Relaxed structures from a DFT study of As on Ga's site in GaAl7N8 (Cm)

They can include metastable forms and reference structures, such as a clean host or a free molecule. Learned potentials proposed many of the starting structures, and made any amorphous part.

A periodic cell (Al28AsGa3N32, charge +2), relaxed in HSE06:
64
Lattice="-5.0094 -6.2314 -5.3961 5.0094 -6.2314 5.3961 -5.0098 -6.2314 5.3975" pbc="T T T"
Al -5.024 -7.772 -2.658
N -4.388 -9.331 -1.855
Al -2.491 -9.339 -1.808
N -4.411 -6.23 -1.798
Al -2.502 -6.23 -1.801
Al -2.491 -3.121 -1.807
N -6.969 -9.351 0.002
Ga -5.008 -9.34 -0.005
N -1.901 -9.345 -0.004
N -1.947 -6.23 -0.003
Ga 0 -6.23 0
N -1.9 -3.114 -0.002
N 0.583 -10.977 0.856
Al -7.453 -10.914 0.9
N -4.376 -10.941 0.904
Al -2.5 -10.86 0.923
Al -2.496 -7.782 0.903
N 0.616 -7.836 0.924
N -4.393 -7.75 0.935
Al -2.496 -4.678 0.904
N 0.616 -4.624 0.923
N 0.583 -1.482 0.857
N -6.913 -14.014 2.689
Al -5.003 -14.007 2.694
N -1.896 -14.02 2.697
N -6.913 -10.907 2.691
Al -5.003 -10.915 2.693
N -1.897 -10.903 2.696
Al -0.015 -10.919 2.738
Al -5.023 -7.829 2.689
N -1.907 -7.785 2.705
Al 0.002 -7.792 2.701
N -1.907 -4.674 2.705
Al 0.003 -4.667 2.7
N 0.622 -9.361 3.54
Al 2.497 -6.229 3.543
N -4.413 -15.572 3.593
Al -2.507 -15.578 3.593
N -4.388 -12.461 3.561
Al -2.496 -12.461 3.604
N -4.414 -9.35 3.592
Al -2.508 -9.345 3.592
Al -2.434 -6.23 3.602
N 0.611 -6.229 3.602
N -4.42 -6.23 3.678
Al -5.022 -15.544 5.367
N -1.904 -12.461 5.4
Al 0.001 -12.46 5.406
Al -5.021 -9.378 5.366
Ga 0.002 -9.351 5.389
N -1.959 -9.339 5.396
As -5.007 -6.23 5.394
N -1.893 -6.229 5.396
Al 0.013 -6.231 5.391
N 3.191 -6.23 5.392
Al -2.498 -14.015 6.298
Al -2.498 -10.907 6.296
N 0.617 -10.94 6.332
Al -2.445 -7.777 6.295
N 0.633 -7.752 6.301
Al 2.509 -7.831 6.321
N -1.895 -14.017 8.103
N -1.895 -10.905 8.101
Al -0.014 -10.862 8.086

A periodic cell (Al28AsGa3N32, charge +1, net moment 1 μB), relaxed in HSE06:
64
Lattice="-5.0094 -6.2314 -5.3961 5.0094 -6.2314 5.3961 -5.0098 -6.2314 5.3975" pbc="T T T"
Al -5.022 -7.806 -2.665
Al -7.523 -9.362 -1.804
N -4.388 -9.361 -1.84
Al -2.492 -9.357 -1.803
N -4.424 -6.241 -1.804
Al -2.517 -6.242 -1.809
Al -2.494 -3.124 -1.805
N -6.966 -9.356 -0.004
Ga -5.014 -9.361 -0.009
N -1.903 -9.361 -0.001
Al -5.017 -6.241 0.001
N -1.967 -6.241 -0.007
Ga -0.016 -6.242 0
Al -0.011 -3.16 -0.013
N -1.908 -3.121 -0.002
N -4.401 -10.95 0.919
Al -7.476 -10.908 0.911
Al -2.517 -10.885 0.918
N 0.617 -10.862 0.93
N -4.397 -7.771 0.907
Al -2.503 -7.802 0.899
N 0.614 -7.827 0.917
Al -2.503 -4.681 0.9
N 0.613 -4.657 0.917
N 0.615 -1.622 0.928
N -6.912 -14.029 2.702
Al -5.011 -14.025 2.702
N -1.905 -14.035 2.7
N -6.913 -10.917 2.704
Al -5.012 -10.922 2.703
N -1.907 -10.909 2.701
Al -0.014 -10.908 2.731
Al -5.021 -7.826 2.668
N -1.902 -7.804 2.695
Al -0.001 -7.8 2.693
N -1.901 -4.678 2.695
Al 0 -4.681 2.694
N -4.381 -6.241 3.516
N -4.42 -15.59 3.592
N -4.393 -12.473 3.562
Al -2.498 -12.473 3.595
N -4.424 -9.355 3.594
Al -2.518 -9.351 3.59
N 0.619 -9.352 3.557
Al -2.454 -6.241 3.578
N 0.585 -6.242 3.599
Al 2.479 -6.239 3.559
Al -5.017 -15.556 5.383
N -1.912 -12.473 5.393
N -1.961 -9.358 5.391
Ga -0.009 -9.353 5.388
As -4.997 -6.241 5.391
N -1.926 -6.241 5.394
Al -0.006 -6.24 5.396
N 3.066 -6.241 5.393
Al -2.502 -14.026 6.295
Al -2.503 -10.921 6.295
N 0.612 -10.941 6.302
Al -2.469 -7.805 6.306
N 0.607 -7.764 6.313
Al 2.491 -7.827 6.314
N -1.903 -14.025 8.097
N -1.902 -10.919 8.096
Al -0.011 -10.887 8.064

A periodic cell (Al28AsGa3N32), relaxed in HSE06:
64
Lattice="-5.0094 -6.2314 -5.3961 5.0094 -6.2314 5.3961 -5.0098 -6.2314 5.3975" pbc="T T T"
Al -4.991 -7.787 -2.711
N -4.384 -9.347 -1.856
Al -2.485 -9.375 -1.796
N -4.42 -6.241 -1.802
Al -2.514 -6.241 -1.793
Al -2.485 -3.107 -1.796
N -1.895 -9.383 0.009
N -6.971 -9.333 -0.018
Ga -5.034 -9.31 -0.013
Al -5.013 -6.241 -0.002
N -1.945 -6.241 0.004
N -1.895 -3.099 0.009
N 0.728 -10.953 0.885
Al -7.367 -10.935 0.895
Al -2.615 -10.899 0.909
N 0.614 -7.857 0.899
Al -2.497 -7.808 0.899
N -4.391 -7.74 0.926
Al -2.497 -4.675 0.899
N 0.614 -4.625 0.899
N 0.728 -1.529 0.884
N -4.503 -10.83 0.98
N -6.92 -14.032 2.735
Al -5.033 -14.048 2.737
N -1.886 -14.026 2.67
N -6.92 -10.913 2.735
Al -5.033 -10.897 2.737
N -1.886 -10.918 2.67
Al 0.019 -10.927 2.685
Al -4.988 -7.791 2.707
N -1.909 -7.829 2.686
Al -0.023 -7.823 2.666
N -1.908 -4.653 2.686
Al -0.023 -4.66 2.666
N 0.625 -9.366 3.54
N 0.49 -6.241 3.462
N -4.416 -15.607 3.612
Al -2.513 -15.575 3.581
N -4.383 -12.473 3.555
Al -2.483 -12.472 3.575
Al -2.513 -9.37 3.581
N -4.416 -9.338 3.612
N -4.27 -6.241 3.627
Al -2.346 -6.241 3.614
Al 2.388 -6.241 3.563
Al -4.993 -15.616 5.394
Ga -5.004 -12.473 5.397
N -1.91 -12.472 5.388
N -1.962 -9.381 5.378
Ga -0.025 -9.405 5.383
Al -4.993 -9.329 5.394
As -5.009 -6.241 5.388
N -1.775 -6.241 5.398
Al 0.265 -6.241 5.396
N 2.299 -6.241 5.384
Al -2.502 -14.023 6.3
N 0.619 -10.974 6.323
Al -2.502 -10.921 6.3
Al -2.358 -7.779 6.291
Al 2.394 -7.815 6.306
N 0.506 -7.884 6.376
N -1.885 -14.007 8.102
N -1.885 -10.938 8.102
Al 0.021 -10.922 8.104

A periodic cell (Al28AsGa3N32, charge -1, net moment 1 μB), relaxed in HSE06:
64
Lattice="-5.0094 -6.2314 -5.3961 5.0094 -6.2314 5.3961 -5.0098 -6.2314 5.3975" pbc="T T T"
Al -4.972 -7.775 -2.716
N -4.372 -9.341 -1.853
Al -2.476 -9.363 -1.793
N -4.415 -6.23 -1.795
Al -2.513 -6.228 -1.794
Al -2.494 -3.109 -1.804
N -6.793 -12.452 0.009
Al -4.754 -12.45 0.004
N -2.66 -12.449 -0.006
N -1.899 -9.359 0.005
N -6.955 -9.325 -0.034
Ga -5.027 -9.312 -0.014
Al -5.009 -6.236 0.003
N -1.952 -6.234 0.006
N -1.915 -3.114 0.007
Al -7.451 -10.91 0.903
Al -2.575 -10.878 0.917
Al -2.498 -7.8 0.907
N 0.611 -7.81 0.886
N -4.391 -7.745 0.92
Al -2.498 -4.673 0.904
N 0.622 -4.621 0.888
N 0.77 -1.616 0.928
N -4.471 -10.826 0.978
N 0.73 -10.777 0.982
N -6.9 -14.02 2.744
Al -5.019 -14.04 2.747
N -1.875 -14.015 2.664
N -6.901 -10.91 2.739
Al -5.022 -10.892 2.727
N -1.885 -10.907 2.688
Al 0.03 -10.9 2.669
Al -5.001 -7.795 2.714
N -1.887 -7.822 2.689
Al -0.003 -7.814 2.661
N -1.886 -4.642 2.683
Al -0.005 -4.647 2.656
N -4.231 -6.247 3.522
N 0.503 -6.227 3.474
N -4.405 -15.596 3.613
Al -2.503 -15.569 3.576
N -4.371 -12.464 3.552
Al -2.471 -12.462 3.577
Al -2.499 -9.36 3.587
N -4.395 -9.348 3.603
N 0.622 -9.34 3.578
Al -2.341 -6.228 3.61
Al 2.399 -6.245 3.559
As -5.13 -6.531 5.218
Al -4.984 -15.617 5.419
Ga -5.008 -12.453 5.391
N -1.905 -12.463 5.388
N -1.944 -9.368 5.385
Ga -0.012 -9.386 5.398
Al -5.007 -9.314 5.381
Al -2.51 -14.024 6.282
N 0.62 -10.963 6.327
Al -2.496 -10.909 6.3
Al -2.356 -7.767 6.302
Al 2.41 -7.811 6.295
N 0.523 -7.853 6.382
N -1.907 -14.014 8.076
N -1.878 -10.932 8.107
Al 0.037 -10.92 8.114

A periodic cell (Al28AsGa3N32, charge -2), relaxed in HSE06:
64
Lattice="-5.0094 -6.2314 -5.3961 5.0094 -6.2314 5.3961 -5.0098 -6.2314 5.3975" pbc="T T T"
Al -4.959 -7.756 -2.706
Al -2.467 -9.353 -1.781
N -4.358 -9.328 -1.84
N -4.407 -6.211 -1.774
Al -2.505 -6.217 -1.784
N -6.785 -12.431 0.021
Al -4.749 -12.439 0.009
N -1.887 -9.351 0.017
N -6.919 -9.302 -0.047
Ga -5.003 -9.298 -0.001
Al -5.005 -6.23 0.025
N -1.954 -6.231 0.017
N -1.94 -3.132 0.015
Al -7.44 -10.871 0.923
Al -2.54 -10.892 0.911
Al -2.502 -7.794 0.924
N 0.603 -7.751 0.88
N -4.393 -7.739 0.947
Al -2.509 -4.674 0.914
N 0.61 -4.58 0.881
N -4.446 -10.823 0.977
N 0.783 -1.625 0.976
N 0.822 -10.579 1.1
N -1.867 -14.006 2.664
Al -4.994 -10.89 2.728
N -1.865 -10.901 2.689
Al 0.054 -10.866 2.684
N -1.873 -7.811 2.699
Al 0.009 -7.802 2.663
N -1.877 -4.628 2.684
Al 0.002 -4.621 2.652
N -6.888 -14.011 2.76
Al -5.009 -14.026 2.763
N -6.865 -10.908 2.764
Al -5.017 -7.783 2.778
Al 2.398 -6.25 3.549
N -4.212 -6.224 3.477
N 0.503 -6.205 3.472
N -4.396 -15.581 3.624
Al -2.492 -15.56 3.582
N -4.355 -12.457 3.561
Al -2.457 -12.45 3.578
N -4.365 -9.364 3.592
Al -2.484 -9.352 3.593
N 0.616 -9.306 3.627
Al 2.504 -9.339 3.592
Al -2.348 -6.212 3.621
As -5.201 -6.63 5.153
Al -4.962 -15.593 5.444
Ga -5.01 -12.41 5.394
N -1.902 -12.446 5.393
Ga -0.014 -9.368 5.425
N -1.94 -9.349 5.397
Al -5.024 -9.237 5.357
N 2.345 -6.23 5.379
Al -2.523 -14.022 6.27
Al -2.509 -10.888 6.299
N 0.61 -10.949 6.341
Al 2.411 -7.817 6.293
Al -2.369 -7.744 6.315
N 0.527 -7.836 6.404
N -1.933 -14.02 8.053
N -1.881 -10.924 8.109
Al 0.041 -10.913 8.134

A periodic cell (Al28AsGa3N32, charge -3, net moment 1 μB), relaxed in HSE06:
64
Lattice="-5.0094 -6.2314 -5.3961 5.0094 -6.2314 5.3961 -5.0098 -6.2314 5.3975" pbc="T T T"
Al -4.966 -7.783 -2.693
Al -7.5 -9.35 -1.811
N -4.368 -9.351 -1.796
Al -2.484 -9.351 -1.794
N -4.416 -6.222 -1.759
Al -2.514 -6.227 -1.778
Al -2.504 -3.116 -1.807
N -6.783 -12.45 0.021
Al -4.741 -12.456 0.023
N -2.671 -12.469 0.045
N -1.908 -9.35 0.016
Al 0.025 -9.435 0.031
N -6.931 -9.329 -0.044
Ga -5.017 -9.315 0.013
Al -5.007 -6.228 0.034
N -1.966 -6.228 0.023
Ga -0.013 -6.205 -0.005
N -1.924 -3.111 0.011
Al -7.441 -10.896 0.932
Al -2.554 -10.881 0.924
N -4.402 -7.752 0.932
Al -2.508 -7.793 0.927
N 0.587 -7.791 0.855
Al -2.509 -4.663 0.918
N 0.595 -4.614 0.863
N -4.457 -10.83 1
N 0.829 -10.598 1.137
N 0.779 -1.732 1.074
N -1.879 -14.017 2.697
N -1.874 -10.899 2.7
Al 0.051 -10.877 2.71
N -1.833 -7.827 2.684
Al 0.044 -7.813 2.657
N -1.835 -4.623 2.675
Al 0.041 -4.633 2.656
N -6.88 -14.005 2.77
Al -5.01 -14.033 2.766
N -6.864 -10.922 2.777
Al -4.998 -10.883 2.751
Al -5.029 -7.76 2.763
N -4.111 -6.222 3.303
N 0.546 -6.221 3.486
N -4.39 -15.591 3.618
N -4.357 -12.457 3.565
Al -2.462 -12.456 3.584
N -4.381 -9.334 3.605
Al -2.49 -9.336 3.589
N 0.624 -9.316 3.634
Al 2.486 -6.252 3.575
Al -2.307 -6.222 3.601
N -1.909 -12.456 5.393
Ga -0.025 -9.361 5.425
N -1.943 -9.347 5.376
Al -5.006 -9.212 5.396
Al -2.544 -14.044 6.252
Al -2.533 -10.881 6.271
N 0.607 -10.931 6.324
Al -2.435 -7.759 6.321
Al 2.43 -7.822 6.324
N 0.536 -7.85 6.413
N -1.957 -14.058 8.014
N -1.921 -10.889 8.049
Al 0.013 -10.921 8.136
As -0.343 -12.553 10.263

A periodic cell (Al28AsGa3N32, charge -4), relaxed in HSE06:
64
Lattice="-5.0094 -6.2314 -5.3961 5.0094 -6.2314 5.3961 -5.0098 -6.2314 5.3975" pbc="T T T"
Al -4.958 -7.796 -2.687
Al -7.499 -9.357 -1.817
N -4.381 -9.352 -1.754
Al -2.504 -9.329 -1.813
N -4.419 -6.221 -1.755
Al -2.516 -6.221 -1.776
N -6.93 -9.331 -0.052
N -6.761 -12.452 0.033
Al -4.716 -12.452 0.022
Al 0.014 -9.459 0.02
Ga -5.022 -9.305 0.039
N -1.923 -9.337 0.011
N -1.978 -6.221 0.024
Ga -0.026 -6.221 -0.014
N -1.923 -3.105 0.011
Al 0.013 -2.982 0.02
N -2.708 -12.452 0.052
N 0.579 -7.801 0.84
N 0.579 -4.641 0.84
Al -7.431 -10.898 0.933
Al -2.556 -10.871 0.922
Al -2.516 -7.784 0.933
Al -2.516 -4.658 0.933
N -4.461 -10.819 1.019
N -4.41 -7.739 0.952
N 0.855 -10.563 1.16
N 0.855 -1.878 1.159
N -1.875 -14.014 2.697
N -1.875 -10.89 2.697
Al 0.051 -10.876 2.709
N -1.809 -7.827 2.673
Al 0.068 -7.815 2.651
N -1.809 -4.615 2.673
Al 0.068 -4.626 2.651
N -6.857 -13.984 2.784
Al -4.996 -14.036 2.766
N -6.857 -10.921 2.784
Al -4.996 -10.869 2.766
Al -5.044 -7.712 2.8
N -4.051 -6.221 3.314
N 0.56 -6.221 3.476
N -4.386 -15.592 3.615
N -4.35 -12.452 3.561
Al -2.458 -12.452 3.579
N -4.386 -9.312 3.616
Al -2.489 -9.316 3.579
N 0.629 -9.32 3.642
Al 2.505 -9.344 3.583
Al -2.273 -6.221 3.608
Al 2.549 -6.221 3.564
N -1.921 -9.341 5.345
N -1.914 -12.452 5.386
Al -0.003 -12.452 5.442
Ga -0.012 -9.368 5.435
Al -2.555 -14.051 6.24
Al -2.555 -10.853 6.24
N 0.599 -10.934 6.348
Al -2.422 -7.774 6.329
Al 2.453 -7.802 6.318
N 0.549 -7.854 6.415
N -1.974 -14.076 7.991
N -1.974 -10.828 7.991
Al -0.035 -10.962 8.197
As -0.428 -12.453 10.248

A periodic cell (Al28AsGa3N32, charge +2), relaxed in DD-RSH-CAM:
64
Lattice="-5.0094 -6.2314 -5.3961 5.0094 -6.2314 5.3961 -5.0098 -6.2314 5.3975" pbc="T T T"
Al -5.025 -7.77 -2.658
N -4.387 -9.329 -1.858
Al -2.491 -9.337 -1.81
N -4.412 -6.23 -1.796
Al -2.503 -6.23 -1.801
Al -2.491 -3.122 -1.808
N -6.97 -9.353 0.002
Ga -5.006 -9.34 -0.005
N -1.903 -9.344 -0.004
N -1.95 -6.23 -0.003
N -1.902 -3.115 -0.002
N 0.582 -10.982 0.853
Al -7.454 -10.916 0.899
N -4.373 -10.943 0.904
Al -2.498 -10.859 0.924
Al -2.497 -7.781 0.905
N 0.615 -7.841 0.923
N -4.394 -7.748 0.939
Al -2.497 -4.679 0.905
N 0.615 -4.62 0.922
N 0.581 -1.477 0.854
N -6.913 -14.013 2.688
Al -5.002 -14.006 2.693
N -1.896 -14.021 2.698
N -6.913 -10.909 2.689
Al -5.002 -10.917 2.692
N -1.897 -10.902 2.697
Al -0.016 -10.921 2.737
Al -5.024 -7.829 2.692
N -1.906 -7.784 2.706
Al 0.004 -7.794 2.699
N -1.906 -4.675 2.706
Al 0.004 -4.665 2.698
N 0.622 -9.363 3.537
Al 2.499 -6.229 3.542
N -4.413 -15.572 3.593
Al -2.508 -15.579 3.594
N -4.387 -12.461 3.558
Al -2.495 -12.461 3.603
N -4.414 -9.351 3.592
Al -2.508 -9.344 3.593
Al -2.433 -6.23 3.603
N 0.614 -6.229 3.6
N -4.421 -6.23 3.684
Al -5.024 -15.546 5.366
Ga -5.009 -12.462 5.397
N -1.907 -12.461 5.4
Al 0 -12.46 5.409
Al -5.023 -9.376 5.365
Ga 0.004 -9.351 5.389
N -1.961 -9.337 5.397
As -5.008 -6.23 5.394
N -1.891 -6.229 5.396
Al 0.016 -6.231 5.391
N 3.195 -6.23 5.392
Al -2.499 -14.017 6.297
Al -2.499 -10.905 6.296
N 0.616 -10.942 6.336
Al -2.445 -7.775 6.294
N 0.636 -7.75 6.302
Al 2.511 -7.832 6.321
N -1.896 -14.018 8.102
N -1.896 -10.904 8.1
Al -0.015 -10.862 8.089

A periodic cell (Al28AsGa3N32, charge +1, net moment 1 μB), relaxed in DD-RSH-CAM:
64
Lattice="-5.0094 -6.2314 -5.3961 5.0094 -6.2314 5.3961 -5.0098 -6.2314 5.3975" pbc="T T T"
Al -5.021 -7.809 -2.662
N -4.387 -9.362 -1.839
Al -2.493 -9.356 -1.806
N -4.422 -6.241 -1.808
Al -2.514 -6.241 -1.805
Al -2.492 -3.126 -1.806
N -6.972 -9.357 -0.005
Ga -5.017 -9.36 -0.009
N -1.908 -9.358 -0.001
Al -5.008 -6.241 0
N -1.961 -6.241 -0.005
Ga -0.008 -6.241 -0.005
N -1.907 -3.124 0
N -4.402 -10.951 0.916
Al -7.483 -10.908 0.909
Al -2.518 -10.886 0.918
N 0.608 -10.863 0.93
N -4.401 -7.773 0.909
Al -2.507 -7.796 0.901
N 0.61 -7.827 0.92
Al -2.507 -4.686 0.9
N 0.61 -4.655 0.92
N 0.608 -1.62 0.93
N -6.911 -14.026 2.7
Al -5.009 -14.022 2.701
N -1.904 -14.034 2.699
N -6.911 -10.918 2.7
Al -5.008 -10.924 2.701
N -1.904 -10.911 2.699
Al -0.012 -10.905 2.735
Al -5.021 -7.826 2.669
N -1.902 -7.805 2.696
Al 0 -7.803 2.695
N -1.902 -4.677 2.696
Al 0 -4.679 2.695
N -4.383 -6.241 3.515
N -4.424 -15.589 3.593
Al -2.518 -15.591 3.591
N -4.389 -12.473 3.557
Al -2.495 -12.472 3.598
N -4.423 -9.356 3.593
Al -2.517 -9.354 3.592
N 0.623 -9.351 3.557
Al -2.456 -6.241 3.577
N 0.587 -6.241 3.598
Al 2.481 -6.241 3.559
Al -5.019 -15.553 5.385
N -1.905 -12.472 5.397
Al -5.019 -9.392 5.384
N -1.961 -9.357 5.392
Ga -0.007 -9.354 5.387
As -4.994 -6.241 5.389
N -1.925 -6.241 5.396
Al -0.003 -6.241 5.396
N 3.077 -6.241 5.394
Al -2.507 -14.026 6.294
Al -2.507 -10.919 6.294
N 0.608 -10.942 6.306
Al -2.474 -7.806 6.306
N 0.607 -7.763 6.313
Al 2.491 -7.828 6.314
N -1.904 -14.026 8.095
N -1.904 -10.919 8.095
Al -0.011 -10.888 8.065

A periodic cell (Al28AsGa3N32), relaxed in DD-RSH-CAM:
64
Lattice="-5.0094 -6.2314 -5.3961 5.0094 -6.2314 5.3961 -5.0098 -6.2314 5.3975" pbc="T T T"
Al -4.992 -7.784 -2.712
N -4.384 -9.345 -1.86
Al -2.485 -9.374 -1.797
N -4.419 -6.241 -1.802
Al -2.513 -6.241 -1.793
Al -2.485 -3.108 -1.797
N -1.898 -9.383 0.008
N -6.971 -9.333 -0.018
Ga -5.032 -9.31 -0.012
Al -5.013 -6.241 0
N -1.947 -6.241 0.005
N -1.898 -3.099 0.008
N 0.731 -10.96 0.881
Al -7.366 -10.934 0.895
Al -2.617 -10.902 0.907
N 0.615 -7.862 0.899
Al -2.498 -7.807 0.901
N -4.391 -7.738 0.931
Al -2.498 -4.675 0.901
N 0.614 -4.621 0.899
N 0.73 -1.523 0.88
N -4.501 -10.832 0.982
N -6.918 -14.032 2.734
Al -5.032 -14.049 2.736
N -1.887 -14.026 2.669
N -6.918 -10.913 2.735
Al -5.032 -10.896 2.736
N -1.887 -10.919 2.669
Al 0.018 -10.929 2.684
Al -4.99 -7.791 2.71
N -1.907 -7.829 2.686
Al -0.022 -7.823 2.665
N -1.907 -4.653 2.686
Al -0.022 -4.66 2.665
N 0.625 -9.369 3.537
N 0.49 -6.241 3.459
N -4.415 -15.608 3.613
Al -2.512 -15.575 3.581
N -4.383 -12.473 3.553
Al -2.483 -12.472 3.575
Al -2.512 -9.369 3.581
N -4.415 -9.337 3.613
N -4.267 -6.241 3.635
Al -2.343 -6.241 3.613
Al 2.386 -6.241 3.565
Al -4.995 -15.618 5.393
Ga -5.003 -12.473 5.397
N -1.911 -12.472 5.387
N -1.962 -9.38 5.378
Ga -0.022 -9.405 5.384
Al -4.995 -9.327 5.393
As -4.993 -6.241 5.388
N -1.779 -6.241 5.398
Al 0.267 -6.241 5.396
N 2.284 -6.241 5.383
Al -2.502 -14.025 6.299
N 0.619 -10.977 6.327
Al -2.502 -10.92 6.299
Al -2.356 -7.78 6.291
Al 2.392 -7.811 6.303
N 0.508 -7.882 6.378
N -1.887 -14.007 8.102
N -1.887 -10.937 8.102
Al 0.02 -10.922 8.107

A periodic cell (Al28AsGa3N32, charge -1, net moment 1 μB), relaxed in DD-RSH-CAM:
64
Lattice="-5.0094 -6.2314 -5.3961 5.0094 -6.2314 5.3961 -5.0098 -6.2314 5.3975" pbc="T T T"
Al -4.971 -7.776 -2.712
N -4.371 -9.343 -1.856
Al -2.475 -9.364 -1.791
N -4.412 -6.228 -1.798
Al -2.51 -6.229 -1.795
Al -2.492 -3.111 -1.802
N -6.792 -12.451 0.01
Al -4.745 -12.449 0.009
N -2.676 -12.45 -0.009
N -1.897 -9.36 0.008
N -6.953 -9.321 -0.033
Ga -5.025 -9.311 -0.014
Al -5.005 -6.238 0.001
N -1.95 -6.235 0.005
N -1.915 -3.116 0.011
Al -7.45 -10.907 0.902
Al -2.582 -10.884 0.914
Al -2.5 -7.799 0.905
N 0.609 -7.809 0.891
N -4.393 -7.743 0.923
Al -2.504 -4.677 0.903
N 0.617 -4.618 0.892
N 0.767 -1.613 0.924
N -4.473 -10.823 0.979
N 0.735 -10.764 0.991
N -6.9 -14.024 2.742
Al -5.018 -14.039 2.743
N -1.874 -14.017 2.662
N -6.898 -10.91 2.739
Al -5.019 -10.896 2.725
N -1.884 -10.905 2.685
Al 0.032 -10.895 2.672
Al -5.003 -7.798 2.714
N -1.888 -7.821 2.687
Al -0.005 -7.814 2.664
N -1.89 -4.644 2.681
Al -0.008 -4.648 2.659
N -4.233 -6.251 3.527
N 0.501 -6.227 3.473
N -4.406 -15.597 3.611
Al -2.502 -15.57 3.579
N -4.37 -12.466 3.552
Al -2.471 -12.46 3.572
Al -2.499 -9.359 3.589
N -4.397 -9.35 3.6
N 0.626 -9.337 3.579
Al -2.342 -6.229 3.613
Al 2.395 -6.246 3.562
As -5.102 -6.538 5.214
Al -4.979 -15.613 5.42
Ga -5.005 -12.453 5.391
N -1.904 -12.462 5.385
N -1.945 -9.369 5.387
Ga -0.012 -9.385 5.397
Al -5.004 -9.316 5.378
Al -2.514 -14.023 6.28
N 0.616 -10.965 6.327
Al -2.501 -10.909 6.296
Al -2.357 -7.767 6.3
Al 2.406 -7.806 6.294
N 0.523 -7.855 6.383
N -1.909 -14.015 8.074
N -1.88 -10.934 8.104
Al 0.035 -10.92 8.113

A periodic cell (Al28AsGa3N32, charge -2), relaxed in DD-RSH-CAM:
64
Lattice="-5.0094 -6.2314 -5.3961 5.0094 -6.2314 5.3961 -5.0098 -6.2314 5.3975" pbc="T T T"
Al -4.958 -7.755 -2.71
Al -2.467 -9.353 -1.782
N -4.358 -9.327 -1.844
N -4.405 -6.211 -1.777
Al -2.503 -6.216 -1.783
N -6.79 -12.431 0.021
Al -4.746 -12.439 0.01
N -1.889 -9.351 0.017
N -6.92 -9.3 -0.047
Ga -5.003 -9.299 -0.001
Al -5.004 -6.231 0.024
N -1.956 -6.23 0.018
N -1.942 -3.131 0.016
Al -7.442 -10.866 0.925
Al -2.544 -10.894 0.91
Al -2.502 -7.793 0.924
N 0.604 -7.751 0.883
N -4.393 -7.738 0.946
Al -2.51 -4.674 0.915
N 0.611 -4.58 0.883
N -4.447 -10.824 0.978
N 0.783 -1.629 0.969
N 0.825 -10.568 1.106
N -1.868 -14.006 2.663
Al -4.994 -10.891 2.726
N -1.866 -10.9 2.688
Al 0.054 -10.862 2.684
N -1.873 -7.811 2.699
Al 0.008 -7.8 2.664
N -1.877 -4.628 2.684
Al 0.001 -4.622 2.653
N -6.887 -14.01 2.759
Al -5.009 -14.028 2.762
N -6.864 -10.906 2.765
Al -5.018 -7.785 2.776
N -4.213 -6.231 3.479
N 0.503 -6.204 3.472
N -4.395 -15.583 3.625
Al -2.49 -15.559 3.582
N -4.355 -12.457 3.558
Al -2.457 -12.45 3.577
N -4.364 -9.366 3.591
Al -2.484 -9.353 3.592
N 0.617 -9.304 3.627
Al 2.503 -9.338 3.593
Al -2.349 -6.212 3.62
Al 2.395 -6.25 3.553
As -5.184 -6.639 5.149
Al -4.961 -15.59 5.447
Ga -5.008 -12.411 5.394
N -1.902 -12.445 5.391
Ga -0.012 -9.368 5.427
N -1.94 -9.35 5.397
Al -5.024 -9.242 5.355
N 2.337 -6.229 5.379
Al -2.523 -14.021 6.271
N 0.611 -10.953 6.343
Al -2.509 -10.888 6.298
Al 2.409 -7.813 6.292
Al -2.369 -7.746 6.315
N 0.528 -7.835 6.406
N -1.934 -14.019 8.053
N -1.881 -10.924 8.11
Al 0.042 -10.916 8.135

A periodic cell (Al28AsGa3N32, charge -3, net moment 1 μB), relaxed in DD-RSH-CAM:
64
Lattice="-5.0094 -6.2314 -5.3961 5.0094 -6.2314 5.3961 -5.0098 -6.2314 5.3975" pbc="T T T"
Al -4.965 -7.785 -2.694
N -4.367 -9.353 -1.798
Al -2.484 -9.352 -1.794
Al -7.499 -9.349 -1.81
N -4.413 -6.222 -1.762
Al -2.512 -6.227 -1.777
Al -2.505 -3.115 -1.808
Al -4.739 -12.456 0.026
N -2.674 -12.469 0.045
N -6.789 -12.45 0.021
N -1.909 -9.351 0.017
Al 0.027 -9.431 0.034
N -6.931 -9.327 -0.044
Ga -5.016 -9.316 0.013
Al -5.006 -6.228 0.032
N -1.966 -6.228 0.023
Ga -0.011 -6.206 -0.004
N -1.926 -3.111 0.012
Al -7.444 -10.892 0.934
Al -2.556 -10.884 0.923
N -4.401 -7.751 0.93
Al -2.508 -7.792 0.926
N 0.588 -7.791 0.859
Al -2.508 -4.664 0.918
N 0.597 -4.615 0.867
N -4.456 -10.832 1.002
N 0.831 -10.586 1.142
N 0.779 -1.742 1.076
N -1.879 -14.017 2.697
Al -4.999 -10.883 2.75
N -1.874 -10.899 2.699
Al 0.052 -10.874 2.71
N -1.836 -7.826 2.684
Al 0.042 -7.811 2.658
N -1.837 -4.623 2.676
Al 0.039 -4.635 2.657
N -6.88 -14.006 2.77
Al -5.01 -14.033 2.764
N -6.863 -10.921 2.778
Al -5.028 -7.762 2.758
N -4.115 -6.222 3.299
N 0.546 -6.221 3.487
N -4.389 -15.59 3.618
N -4.357 -12.458 3.563
Al -2.463 -12.456 3.583
N -4.38 -9.336 3.604
Al -2.49 -9.336 3.589
N 0.624 -9.313 3.633
Al 2.484 -6.253 3.578
Al -2.312 -6.221 3.6
N -1.909 -12.456 5.392
Ga -0.023 -9.359 5.425
N -1.944 -9.348 5.377
Al -5.005 -9.218 5.396
Al -2.544 -14.044 6.254
Al -2.532 -10.881 6.273
N 0.608 -10.933 6.322
Al -2.438 -7.761 6.322
Al 2.427 -7.819 6.324
N 0.537 -7.849 6.415
N -1.957 -14.059 8.013
N -1.92 -10.889 8.05
Al 0.015 -10.919 8.132
As -0.332 -12.557 10.253
